Relaxed point defects in La2ZnO4 (P42/ncm)

Each is one defect in a periodic cell, named by the atoms that it adds and removes. Nearby atoms may have rearranged, and its site needn't be the most stable one. Unless it was free, the lattice is the bulk crystal's, which may come from another functional.

One O vacancy (La32O63Zn16, charge +2), relaxed in r2SCAN:
111
Lattice="11.1923 0 0 0 11.1923 0 0 0 12.5734" pbc="T T T"
Zn 8.412 2.786 0.007
O 9.811 7.012 -0.001
Zn 2.789 8.41 0
O 7.013 9.809 0.001
Zn 2.827 2.825 0.226
Zn 11.166 11.164 0.23
O 9.756 4.234 0.292
O 4.236 9.755 0.292
O 4.192 4.191 0.362
O 9.801 9.799 0.365
La 8.304 5.688 1.725
La 5.688 8.3 1.724
La 8.262 0.031 1.757
La 5.726 2.764 1.758
La 11.157 2.835 1.814
La 2.766 5.728 1.757
La 0.034 8.26 1.758
La 2.837 11.156 1.813
O 0.322 0.318 2.246
O 2.484 2.483 2.247
O 5.802 0.304 2.258
O 8.188 2.493 2.254
O 0.306 5.8 2.256
O 5.874 5.872 2.277
O 8.117 8.116 2.278
O 2.494 8.188 2.255
O 5.371 3.106 3.982
O 10.858 3.134 4.018
O 8.652 5.338 3.982
O 3.106 5.372 3.983
O 5.339 8.65 3.982
O 10.888 8.618 3.983
O 3.134 10.855 4.018
O 8.621 10.883 3.981
La 2.881 2.881 4.55
La 11.111 11.109 4.548
La 8.452 2.897 4.571
La 11.095 5.541 4.573
La 5.554 5.555 4.561
La 2.897 8.447 4.572
La 8.44 8.434 4.561
La 5.542 11.093 4.574
O 1.399 1.398 5.866
O 6.997 1.398 6.007
O 1.4 6.995 6.01
O 6.996 6.995 6.007
O 4.201 1.403 6.235
O 9.792 1.394 6.235
O 1.405 4.2 6.236
O 1.395 9.791 6.236
Zn 2.794 0.005 6.298
Zn 0.007 2.792 6.301
Zn 5.595 2.804 6.26
O 6.997 4.197 6.309
Zn 2.805 5.594 6.262
O 4.198 6.996 6.311
O 9.794 6.994 6.311
Zn 11.188 8.396 6.265
O 6.996 9.792 6.31
Zn 8.398 11.185 6.258
Zn 8.39 5.601 6.36
Zn 5.602 8.389 6.358
O 4.194 4.193 6.567
O 9.792 4.2 6.595
O 4.202 9.791 6.596
O 9.799 9.797 6.568
La 0.065 0.063 7.997
La 5.684 0.08 8.001
La 2.737 2.735 7.998
La 8.309 2.718 8.001
La 0.081 5.682 8.003
La 5.658 5.657 8.027
La 2.72 8.309 8.002
La 8.334 8.333 8.029
O 2.523 0.278 8.503
O 0.279 2.521 8.502
O 8.13 0.277 8.591
O 5.86 2.522 8.591
O 2.523 5.86 8.593
O 8.108 5.883 8.59
O 0.278 8.13 8.593
O 5.883 8.109 8.59
O 3.049 3.045 10.256
O 8.685 3.071 10.279
O 5.282 5.281 10.299
O 10.919 5.305 10.282
O 3.073 8.687 10.281
O 8.709 8.71 10.3
O 5.306 10.92 10.282
O 10.942 10.944 10.253
La 11.054 2.934 10.738
La 2.936 11.057 10.739
La 5.486 2.861 10.825
La 2.862 5.481 10.825
La 8.456 5.532 10.847
La 5.536 8.455 10.848
La 11.131 8.509 10.824
La 8.509 11.13 10.824
O 6.996 6.994 12.248
O 6.997 1.398 12.29
O 1.399 6.996 12.289
O 3.961 1.312 12.499
O 10.031 1.484 12.498
O 1.313 3.958 12.499
O 1.486 10.03 12.497
Zn 5.582 0.009 12.571
O 6.979 4.179 12.571
Zn 0.01 5.58 12.571
Zn 5.594 5.592 12.567
O 4.181 6.977 12.571
Zn 8.399 8.398 12.565

One O vacancy (La32O63Zn16, charge +1, atomic moments summing to 0.5 μB), relaxed in r2SCAN:
111
Lattice="11.1923 0 0 0 11.1923 0 0 0 12.5734" pbc="T T T"
Zn 5.597 0 0
Zn 8.396 2.796 0.002
Zn 0.001 5.595 -0.001
Zn 2.798 8.395 0
Zn 0.058 0.057 0.136
Zn 2.741 2.74 0.132
O 4.161 4.16 0.315
O 9.761 4.23 0.3
O 4.23 9.761 0.302
O 9.83 9.83 0.316
La 8.306 0.052 1.74
La 5.685 2.743 1.741
La 2.743 5.683 1.74
La 8.302 5.688 1.721
La 0.055 8.306 1.741
La 5.69 8.302 1.72
La 0 2.802 1.782
La 2.801 11.19 1.783
O 0.291 0.289 2.269
O 5.839 0.297 2.275
O 2.511 2.509 2.269
O 8.155 2.501 2.27
O 0.298 5.838 2.274
O 5.87 5.869 2.278
O 8.122 8.12 2.28
O 2.503 8.151 2.272
O 5.347 3.099 3.986
O 10.877 3.113 4.005
O 3.101 5.348 3.987
O 8.658 5.333 3.976
O 10.892 8.641 3.988
O 5.334 8.655 3.977
O 3.115 10.875 4.006
O 8.645 10.889 3.986
La 2.875 2.876 4.549
La 11.117 11.112 4.549
La 8.452 2.896 4.563
La 5.55 5.548 4.555
La 11.096 5.539 4.564
La 8.443 8.44 4.555
La 2.895 8.451 4.563
La 5.541 11.093 4.564
O 1.399 1.398 5.916
O 6.997 1.398 5.992
O 1.4 6.995 5.995
O 6.996 6.994 5.995
O 4.2 1.4 6.249
O 9.793 1.396 6.249
O 1.402 4.198 6.249
Zn 8.399 11.187 6.247
Zn 2.799 -0.001 6.294
Zn 0.001 2.798 6.294
Zn 5.595 2.802 6.252
O 6.994 4.198 6.304
Zn 2.804 5.592 6.253
O 4.199 6.993 6.306
O 9.793 6.997 6.306
Zn 11.189 8.397 6.257
O 1.398 9.792 6.251
O 6.999 9.791 6.305
Zn 8.388 5.603 6.365
Zn 5.604 8.387 6.362
O 4.193 4.19 6.584
O 9.79 4.202 6.592
O 4.203 9.789 6.593
O 9.8 9.799 6.586
La 0.072 0.07 8.006
La 5.681 0.085 8.008
La 2.729 2.729 8.006
La 8.313 2.711 8.007
La 5.652 5.65 8.029
La 0.089 5.678 8.009
La 2.713 8.313 8.008
La 8.34 8.341 8.03
O 2.526 0.276 8.528
O 0.275 2.524 8.527
O 8.131 0.28 8.593
O 5.861 2.517 8.593
O 2.52 5.86 8.594
O 8.113 5.88 8.584
O 0.281 8.129 8.595
O 5.88 8.111 8.585
O 3.03 3.027 10.273
O 8.699 3.068 10.276
O 5.281 5.281 10.292
O 10.922 5.294 10.28
O 3.07 8.698 10.279
O 8.711 8.71 10.293
O 5.295 10.923 10.281
O 10.962 10.963 10.272
La 5.48 2.851 10.844
La 11.094 2.898 10.783
La 2.851 5.475 10.846
La 8.469 5.517 10.842
La 5.522 8.47 10.843
La 11.142 8.515 10.845
La 2.899 11.095 10.785
La 8.514 11.139 10.844
O 6.995 6.994 12.24
O 6.997 1.397 12.277
O 1.4 6.995 12.277
O 4.085 1.342 12.537
O 9.909 1.455 12.534
O 1.343 4.082 12.535
Zn 5.579 5.578 12.541
Zn 8.412 8.411 12.535
O 1.456 9.908 12.535
O 6.973 4.184 12.567
O 4.186 6.972 12.568
O 9.806 7.018 12.57
O 7.019 9.805 12.571

One La vacancy (La31O64Zn16, charge -3), loosely relaxed in r2SCAN:
111
Lattice="11.1923 0 0 0 11.1923 0 0 0 12.5734" pbc="T T T"
O 4.202 1.392 0.027
O 9.787 1.398 0.012
O 1.393 4.2 0.028
Zn 11.175 5.594 0.018
O 9.791 7.004 0
Zn 8.388 8.387 0.004
O 1.399 9.786 0.014
O 7.005 9.79 0
Zn 5.595 11.173 0.017
Zn 5.607 5.606 0.123
O 9.778 4.193 0.342
O 4.194 9.776 0.341
O 9.792 9.793 0.336
O 4.191 4.189 0.351
La 2.709 0.073 1.697
La 8.32 0.089 1.726
La 0.069 2.702 1.698
La 0.086 8.317 1.723
La 5.649 2.701 1.772
La 2.709 5.65 1.773
La 8.265 5.651 1.806
La 5.649 8.263 1.809
O 5.939 5.937 2.117
O 2.476 2.477 2.237
O 0.289 0.284 2.265
O 5.919 0.261 2.26
O 8.07 2.55 2.331
O 0.266 5.915 2.26
O 2.548 8.07 2.331
O 8.114 8.114 2.326
O 5.122 2.57 3.997
O 11.001 2.966 3.982
O 2.569 5.118 3.997
O 8.841 5.238 3.994
O 10.981 8.748 3.978
O 5.239 8.84 3.996
O 2.964 10.997 3.982
O 8.749 10.976 3.979
La 2.779 2.771 4.521
La 11.172 11.175 4.548
La 5.474 0.065 4.55
La 8.566 2.849 4.583
La 0.065 5.473 4.552
La 8.515 8.512 4.583
La 2.853 8.563 4.585
O 7.013 1.452 5.98
Zn 5.569 2.936 5.993
Zn 2.938 5.567 5.991
Zn 8.368 5.593 6.002
O 1.454 7.011 5.981
Zn 5.594 8.364 6.003
O 1.405 1.403 6.054
O 7.131 7.129 6.13
O 9.851 6.969 6.192
O 6.97 9.848 6.191
Zn 8.39 0.017 6.254
O 9.818 1.388 6.313
Zn 0.018 8.389 6.26
O 1.388 9.817 6.314
O 4.221 1.414 6.441
O 7.082 4.141 6.417
O 1.416 4.219 6.44
O 4.143 7.079 6.419
Zn 2.804 0.021 6.476
Zn 0.023 2.803 6.471
O 9.783 9.783 6.533
O 9.811 4.199 6.557
O 4.201 9.81 6.558
O 4.176 4.175 6.695
La 5.726 5.726 7.785
La 0.028 0.029 8.03
La 5.706 0.047 8.007
La 8.28 2.727 8.017
La 2.774 2.773 8.012
La 0.048 5.7 8.008
La 2.732 8.278 8.016
La 8.31 8.308 8.018
O 2.482 0.24 8.605
O 8.171 0.208 8.562
O 0.239 2.483 8.602
O 8.21 5.943 8.633
O 0.209 8.166 8.562
O 5.946 8.207 8.635
O 5.97 2.386 8.7
O 2.385 5.968 8.699
O 5.288 5.284 10.125
O 3.065 3.065 10.312
O 8.691 3.059 10.304
O 10.901 5.301 10.3
O 3.057 8.691 10.304
O 8.701 8.701 10.318
O 5.304 10.898 10.299
O 10.892 10.889 10.307
La 5.536 2.918 10.84
La 11.115 2.895 10.831
La 2.921 5.535 10.84
La 8.446 5.545 10.847
La 5.544 8.442 10.846
La 11.106 8.443 10.839
La 2.898 11.114 10.833
La 8.444 11.106 10.836
O 1.394 1.391 12.223
O 7 6.999 12.183
O 6.999 1.39 12.286
O 1.393 6.997 12.286
Zn 2.801 2.798 12.536
Zn 8.391 2.808 12.511
O 6.981 4.187 12.514
O 4.189 6.981 12.514
Zn 2.809 8.39 12.512
Zn 11.184 11.183 12.518

One Zn vacancy (La32O64Zn15, charge -2), relaxed in r2SCAN:
111
Lattice="11.1923 0 0 0 11.1923 0 0 0 12.5734" pbc="T T T"
O 4.215 1.402 0.028
Zn 8.396 2.795 0
O 1.402 4.21 0.026
O 6.997 4.194 -0.001
Zn 0.001 5.595 0.001
Zn 5.598 5.595 0.001
O 4.198 6.996 0
Zn 2.798 8.394 -0.001
Zn 2.807 2.805 0.067
O 4.201 4.2 0.338
O 9.791 4.208 0.327
O 4.209 9.79 0.329
O 9.756 9.758 0.254
La 2.578 0.036 1.669
La 8.441 0.036 1.691
La 0.035 2.567 1.666
La 5.699 2.675 1.727
La 2.679 5.701 1.723
La 8.348 5.685 1.724
La 5.685 8.344 1.724
La 0.036 8.446 1.691
O 5.969 0.267 2.305
O 2.486 2.483 2.315
O 8.127 2.517 2.3
O 5.905 5.902 2.299
O 0.27 5.965 2.299
O 2.521 8.129 2.299
O 8.122 8.123 2.299
O 0.24 0.23 2.418
O 5.316 3.075 3.986
O 10.9 3.082 3.984
O 3.076 5.312 3.985
O 8.68 5.321 3.995
O 5.325 8.679 3.996
O 10.89 8.675 3.998
O 3.088 10.897 3.986
O 8.675 10.888 3.996
La 2.861 2.856 4.532
La 8.486 2.87 4.543
La 5.521 5.52 4.543
La 11.122 5.537 4.525
La 2.875 8.482 4.542
La 5.538 11.122 4.53
La 8.47 8.466 4.559
La 11.099 11.099 4.596
O 1.409 1.408 5.974
O 6.998 1.402 5.957
O 1.403 6.996 5.954
O 6.987 6.986 5.971
Zn 8.381 0.001 6.305
O 4.201 1.4 6.276
O 9.784 1.407 6.285
Zn 5.598 2.795 6.285
Zn 11.191 2.81 6.266
O 1.4 4.2 6.272
O 6.993 4.198 6.285
Zn 2.796 5.596 6.283
Zn 8.396 5.594 6.287
O 4.2 6.992 6.287
O 9.792 6.99 6.296
Zn 0.002 8.38 6.302
Zn 5.596 8.396 6.288
O 1.409 9.782 6.284
O 6.992 9.79 6.298
Zn 2.812 11.19 6.27
O 4.206 4.204 6.601
O 9.79 4.194 6.613
O 4.196 9.789 6.617
O 9.784 9.783 6.597
La 0.093 0.09 7.975
La 5.654 0.07 8.045
La 2.726 2.725 8.012
La 8.32 2.708 8.028
La 0.069 5.654 8.043
La 5.672 5.671 8.028
La 2.709 8.316 8.027
La 8.336 8.331 8.04
O 2.517 0.302 8.573
O 8.109 0.292 8.586
O 0.303 2.518 8.573
O 5.871 2.512 8.576
O 2.512 5.867 8.575
O 8.117 5.876 8.586
O 0.295 8.105 8.584
O 5.881 8.116 8.587
O 10.961 10.953 10.155
O 3.071 3.071 10.274
O 8.674 3.066 10.269
O 10.924 5.226 10.27
O 5.289 5.29 10.273
O 3.065 8.669 10.269
O 8.71 8.706 10.258
O 5.226 10.922 10.274
La 5.51 2.845 10.847
La 2.846 5.509 10.845
La 8.515 5.492 10.847
La 5.491 8.512 10.849
La 11.156 2.749 10.88
La 11.159 8.615 10.901
La 2.746 11.155 10.881
La 8.624 11.157 10.905
O 6.985 1.399 12.245
O 1.403 6.982 12.244
O 6.994 6.991 12.234
O 1.438 1.435 12.317
O 9.792 6.98 12.546
Zn 8.389 8.387 12.5
O 6.98 9.789 12.547
O 9.776 1.417 12.57
O 1.42 9.772 12.572
Zn 5.596 11.191 12.571

One interstitial La atom (La33O64Zn16, charge +3), relaxed in r2SCAN:
113
Lattice="11.1923 0 0 0 11.1923 0 0 0 12.5734" pbc="T T T"
O 4.162 6.894 0.04
O 6.995 9.88 0.07
Zn 2.818 2.724 0.226
O 4.325 4.075 0.175
O 9.878 4.141 0.188
Zn 5.587 0.057 0.341
O 4.189 9.721 0.268
O 9.787 9.788 0.26
O 4.066 1.266 0.691
La 6.145 3.17 1.576
La 5.744 8.153 1.633
La 2.333 10.712 1.566
La 2.623 5.661 1.666
La 8.533 5.669 1.714
La 11.103 8.225 1.715
La 8.47 0.096 1.758
La 11.15 2.754 1.772
O 6.076 5.744 2.217
O 0.129 5.869 2.241
O 8.265 8.017 2.21
O 2.311 8.21 2.226
O 8.447 2.648 2.34
O 0.054 0.261 2.364
O 6.099 0.385 2.441
O 2.36 2.943 2.404
La 4.14 1.501 3.121
O 3.072 10.708 3.818
O 5.54 3.276 3.874
O 3.046 5.639 3.937
O 5.428 8.397 3.909
O 10.859 8.506 4.036
O 8.574 10.721 4.022
O 11.016 3.274 4.073
O 8.703 5.442 4.063
La 5.534 5.644 4.502
La 2.877 8.297 4.508
La 8.487 8.286 4.537
La 8.529 2.972 4.621
La 11.045 5.695 4.575
La 11.016 11.052 4.623
La 5.948 10.717 4.659
La 2.368 3.339 4.751
O 4.109 1.484 5.588
Zn 2.852 0.009 5.931
O 6.931 1.312 6.03
O 1.372 1.436 6.012
Zn 5.525 2.788 6.011
O 6.955 6.938 6.051
O 1.407 7.023 6.052
O 9.747 1.421 6.245
O 1.476 9.81 6.218
O 6.926 4.164 6.331
O 7.125 9.655 6.337
Zn 8.357 5.594 6.436
O 4.185 7.034 6.408
O 9.778 7.015 6.378
Zn 0.03 8.413 6.351
O 4.312 9.876 6.449
O 4.085 4.184 6.498
O 1.269 4.326 6.466
Zn 5.618 8.342 6.526
Zn 8.42 11.181 6.478
Zn 11.132 2.793 6.567
Zn 2.78 5.687 6.607
O 9.712 4.177 6.714
O 9.877 9.841 6.658
La 0.207 0.027 8.013
La 5.587 0.068 8.045
La 2.838 2.616 8.031
La 8.168 2.695 7.977
La 5.63 5.614 7.99
La 0.043 5.73 8.042
La 8.343 8.35 8.04
La 2.77 8.449 8.021
O 2.736 0.221 8.53
O 5.593 2.457 8.471
O 7.982 0.26 8.569
O 0.417 2.425 8.589
O 2.565 5.895 8.639
O 8.05 5.919 8.571
O 0.338 8.215 8.569
O 5.836 8.274 8.595
O 8.55 3.007 10.211
O 5.329 5.179 10.238
O 10.91 5.246 10.248
O 10.913 10.968 10.244
O 3.096 2.786 10.318
O 8.623 8.748 10.295
O 3.16 8.795 10.273
O 5.332 11.149 10.361
La 2.938 0.02 10.834
La 0.015 2.797 10.83
La 5.503 2.764 10.771
La 2.894 5.381 10.843
La 8.468 5.557 10.784
La 11.081 8.455 10.812
La 5.56 8.632 10.845
La 8.378 11.152 10.835
O 1.417 6.91 12.149
O 6.941 7.087 12.147
Zn 8.469 2.816 12.257
Zn 5.616 5.604 12.301
Zn 2.81 8.307 12.292
Zn 11.123 11.17 12.314
O 1.413 1.303 12.366
O 6.912 1.529 12.378
Zn 0.011 5.546 12.359
O 1.301 9.666 12.394
O 9.757 1.373 12.455
O 1.452 4.131 12.488
O 7.175 4.341 12.465
O 9.783 6.969 12.456
Zn 8.384 8.419 12.508

One interstitial Zn atom (La32O64Zn17, charge +2), loosely relaxed in r2SCAN:
113
Lattice="11.1923 0 0 0 11.1923 0 0 0 12.5734" pbc="T T T"
O 4.276 1.445 -0.001
O 6.985 4.176 0.005
O 4.177 6.983 0.007
O 9.807 9.806 0.138
O 9.816 4.213 0.313
O 4.213 9.815 0.312
Zn 5.607 5.605 0.361
O 4.194 4.193 0.698
La 6.06 2.441 1.61
La 2.443 6.06 1.61
La 2.669 0.012 1.728
La 0.013 2.666 1.728
La 5.755 8.472 1.75
La 8.473 5.763 1.751
La 11.134 8.501 1.755
La 8.503 11.136 1.757
O 6.074 0.117 2.31
O 0.163 0.159 2.26
O 8.342 2.371 2.31
O 0.119 6.074 2.311
O 2.37 8.343 2.312
O 8.299 8.3 2.287
O 2.375 2.372 2.395
O 6.052 6.053 2.354
Zn 3.755 3.753 2.501
O 5.127 3.03 3.723
O 3.03 5.125 3.723
O 10.999 3.003 4.027
O 8.764 5.262 4.001
O 5.265 8.764 4
O 3.002 10.994 4.028
O 10.938 8.756 4.068
O 8.754 10.934 4.067
La 5.492 5.495 4.536
La 8.575 2.804 4.581
La 11.161 5.488 4.55
La 8.524 8.524 4.586
La 2.812 8.57 4.582
La 11.121 11.127 4.577
La 5.489 11.16 4.55
La 2.65 2.648 4.775
O 6.961 1.408 5.927
O 1.41 6.961 5.926
O 6.989 6.988 5.925
Zn 8.385 5.577 6.137
Zn 5.578 8.384 6.139
O 1.334 1.333 6.181
O 6.95 4.189 6.163
O 4.19 6.949 6.162
Zn 8.373 0.005 6.318
O 4.17 1.39 6.319
O 1.39 4.169 6.317
O 9.795 6.974 6.299
Zn 0.006 8.373 6.312
O 6.974 9.794 6.299
O 9.77 1.41 6.362
Zn 5.584 2.777 6.393
Zn 2.777 5.583 6.393
O 1.413 9.768 6.361
Zn 11.165 2.801 6.505
O 4.149 4.149 6.522
Zn 2.802 11.165 6.503
O 9.761 4.195 6.621
O 4.196 9.759 6.621
O 9.783 9.781 6.645
La 0.037 0.036 8.015
La 5.68 0.02 8.021
La 8.291 2.756 8.021
La 0.023 5.679 8.018
La 5.675 5.677 7.97
La 2.763 8.285 8.022
La 8.271 8.271 7.979
La 2.761 2.76 8.115
O 2.561 5.837 8.549
O 2.586 0.32 8.618
O 8.079 0.317 8.562
O 0.323 2.585 8.618
O 5.838 2.56 8.55
O 8.052 5.832 8.568
O 0.319 8.079 8.564
O 5.833 8.053 8.565
O 8.605 8.605 10.242
O 10.911 10.909 10.248
O 8.623 3.114 10.282
O 5.316 5.311 10.255
O 10.886 5.353 10.283
O 3.113 8.625 10.281
O 5.355 10.881 10.284
O 3.144 3.144 10.366
La 5.589 2.934 10.808
La 11.141 2.916 10.848
La 2.94 5.591 10.804
La 8.388 5.564 10.834
La 5.563 8.38 10.832
La 11.104 8.453 10.813
La 2.919 11.144 10.848
La 8.455 11.104 10.809
O 7.064 1.378 12.217
O 1.38 7.062 12.217
O 1.444 1.443 12.255
O 6.978 6.977 12.316
Zn 0.023 0.022 12.361
Zn 8.471 2.828 12.391
Zn 11.16 5.613 12.397
Zn 8.392 8.392 12.441
Zn 2.829 8.469 12.392
Zn 5.613 11.16 12.398
O 9.841 1.415 12.482
Zn 2.841 2.84 12.474
O 9.786 7.017 12.519
O 1.418 9.84 12.482
O 7.017 9.785 12.518
O 1.446 4.276 12.572

O in place of one La atom (La31O65Zn16, charge -3), relaxed in r2SCAN:
112
Lattice="11.1923 0 0 0 11.1923 0 0 0 12.5734" pbc="T T T"
O 9.8 1.426 0.07
O 1.329 4.167 0.055
O 4.126 4.196 0.14
O 4.248 7.024 0.189
Zn 8.398 8.373 0.198
Zn 11.182 5.604 0.277
O 4.164 9.821 0.268
O 9.784 9.816 0.346
O 9.703 4.254 0.505
La 2.717 0.047 1.723
La 8.308 0.106 1.74
La 0.079 2.693 1.702
La 5.593 2.661 1.781
La 2.885 5.673 1.827
La 0.131 8.364 1.768
La 5.61 8.511 1.794
La 8.043 5.615 1.855
O 5.639 5.101 2.129
O 5.884 0.146 2.245
O 2.554 2.473 2.22
O 0.333 0.259 2.285
O 0.391 5.989 2.296
O 8.137 8.198 2.329
O 7.969 2.512 2.358
O 2.566 8.207 2.36
O 5.757 6.341 2.896
O 5.117 2.507 4.029
O 10.999 2.931 3.978
O 2.601 5.089 4.018
O 8.837 5.214 3.973
O 10.948 8.776 4.004
O 2.996 11.024 4.011
O 8.733 11.024 3.99
O 5.285 8.896 4.051
La 2.785 2.746 4.523
La 0.078 5.452 4.542
La 5.491 0.068 4.585
La 8.542 2.821 4.596
La 8.485 8.545 4.588
La 2.901 8.577 4.615
La 11.164 11.188 4.57
O 7.016 1.454 6.041
Zn 5.571 2.938 6.019
Zn 2.95 5.566 5.996
Zn 8.36 5.591 5.961
O 1.457 7.004 5.963
O 1.41 1.393 6.072
Zn 5.609 8.37 6.056
O 9.844 6.964 6.179
O 7.133 7.12 6.173
Zn 0.018 8.385 6.195
O 6.992 9.85 6.236
Zn 8.4 0.022 6.338
O 9.821 1.388 6.323
O 1.399 9.802 6.312
O 7.088 4.144 6.412
O 1.415 4.207 6.421
Zn 2.809 0.011 6.498
O 4.221 1.416 6.492
Zn 0.019 2.797 6.474
O 4.147 7.084 6.455
O 9.805 4.195 6.552
O 4.215 9.811 6.604
O 9.797 9.783 6.552
O 4.188 4.185 6.72
La 5.744 5.732 7.81
La 5.721 0.061 8.02
La 2.753 2.778 8.005
La 0.041 5.702 7.987
La 2.717 8.261 8.037
La 8.34 8.275 8.024
La 0.028 0.008 8.054
La 8.3 2.772 8.051
O 2.451 0.182 8.623
O 8.186 0.224 8.588
O 0.231 2.468 8.599
O 0.208 8.151 8.588
O 5.983 8.208 8.643
O 5.993 2.455 8.727
O 2.364 5.939 8.682
O 8.207 5.896 8.678
O 5.263 5.489 10.244
O 3.009 3.077 10.273
O 8.771 3.092 10.341
O 10.922 5.292 10.277
O 3.123 8.599 10.331
O 8.669 8.634 10.328
O 5.311 10.888 10.296
O 10.871 10.87 10.33
La 11.143 2.913 10.821
La 5.586 8.394 10.833
La 2.888 11.077 10.848
La 5.496 2.891 10.869
La 2.805 5.531 10.854
La 8.526 5.571 10.896
La 11.079 8.399 10.877
La 8.454 11.059 10.854
O 1.399 1.366 12.229
O 7.013 1.383 12.261
O 1.421 6.968 12.296
O 6.966 4.178 12.426
Zn 5.553 5.58 12.388
Zn 8.396 2.824 12.498
O 6.996 6.965 12.454
Zn 2.816 8.366 12.504
O 7 9.776 12.538
Zn 5.601 11.185 12.497
Zn 11.181 11.179 12.504
O 4.198 1.392 12.559
Zn 2.766 2.785 12.554
O 9.832 7.023 12.567
O 1.39 9.763 12.558

La in place of one O atom (La33O63Zn16, charge +1), loosely relaxed in r2SCAN:
112
Lattice="11.1923 0 0 0 11.1923 0 0 0 12.5734" pbc="T T T"
Zn 8.453 2.735 0.138
O 4.237 4.2 0.102
O 6.793 9.719 0.089
O 9.566 9.887 0.107
O 9.833 6.98 0.182
O 1.171 9.824 0.172
O 9.817 4.151 0.256
Zn 8.335 8.365 0.343
O 4.032 9.838 0.313
O 9.918 1.275 0.713
La 7.779 0.177 1.703
La 0.24 2.949 1.736
La 5.511 2.863 1.747
La 8.225 5.557 1.702
La 5.415 8.238 1.748
La 2.857 0.207 1.758
La 2.983 5.427 1.803
La 0.494 7.772 1.821
O 2.734 2.743 2.24
La 10.565 10.432 2.223
O 5.522 0.436 2.307
O 7.863 2.714 2.288
O 5.692 5.638 2.262
O 7.816 7.996 2.309
O 0.569 5.483 2.355
O 2.878 7.776 2.381
O 8.837 11.129 3.848
O 8.723 5.287 3.933
O 10.699 8.06 3.899
O 11.006 2.933 4.045
O 5.243 8.847 3.987
O 3.049 0.178 4.102
O 5.276 3.006 4.083
O 3.188 5.199 4.119
La 8.502 2.872 4.533
La 8.396 8.322 4.5
La 5.415 0.09 4.629
La 0.338 0.347 4.648
La 2.94 2.858 4.601
La 5.556 5.411 4.603
La 11.097 5.47 4.63
La 2.904 8.56 4.579
O 6.994 6.982 5.927
Zn 11.167 8.444 5.927
Zn 8.492 11.182 5.941
O 7.068 1.403 5.97
O 1.405 7.068 6.011
Zn 2.822 5.645 6.216
Zn 5.608 8.438 6.16
O 1.41 9.842 6.169
O 7.041 9.809 6.168
O 1.483 1.507 6.262
O 7.038 4.182 6.256
O 4.205 7.049 6.262
O 9.846 1.41 6.393
O 1.403 4.282 6.365
O 9.797 7.008 6.398
O 9.821 9.785 6.429
Zn 2.833 0.034 6.538
O 4.255 1.425 6.492
Zn 5.66 2.804 6.489
Zn 0.017 2.868 6.532
Zn 8.391 5.605 6.467
O 9.81 4.233 6.59
O 4.211 9.825 6.561
O 4.24 4.239 6.698
La 8.396 2.64 8.01
La 2.742 2.813 8.01
La 0.098 5.848 8.019
La 5.666 5.795 7.985
La 2.669 8.398 8.035
La 8.366 8.423 7.952
La 11.159 11.144 8.003
La 5.809 11.173 7.987
O 5.917 8.226 8.52
O 2.422 0.082 8.603
O 8.172 0.087 8.557
O 6.048 2.444 8.588
O 0.259 2.59 8.609
O 8.078 5.886 8.553
O 2.503 6.008 8.609
O 0.262 8.313 8.698
O 3.183 3.092 10.212
O 5.43 5.425 10.24
O 8.571 8.618 10.245
O 8.718 2.952 10.316
O 10.809 5.416 10.279
O 3.137 8.72 10.309
O 5.428 10.894 10.291
O 10.755 11.056 10.302
La 5.639 2.875 10.816
La 11.083 2.93 10.778
La 8.395 5.538 10.797
La 2.928 5.594 10.833
La 5.629 8.397 10.801
La 8.322 11.017 10.821
La 2.902 11.127 10.802
La 10.934 8.482 10.961
Zn 11.166 0.137 12.187
O 1.412 1.441 12.189
O 1.404 7.03 12.212
O 7.048 1.361 12.285
Zn 2.825 2.827 12.269
Zn 11.177 5.57 12.334
O 7.053 6.96 12.28
Zn 2.772 8.444 12.347
O 4.229 1.441 12.419
O 1.442 4.244 12.386
Zn 5.628 5.598 12.433
Zn 5.485 11.156 12.382
O 7.024 4.168 12.468
O 4.221 7.012 12.462
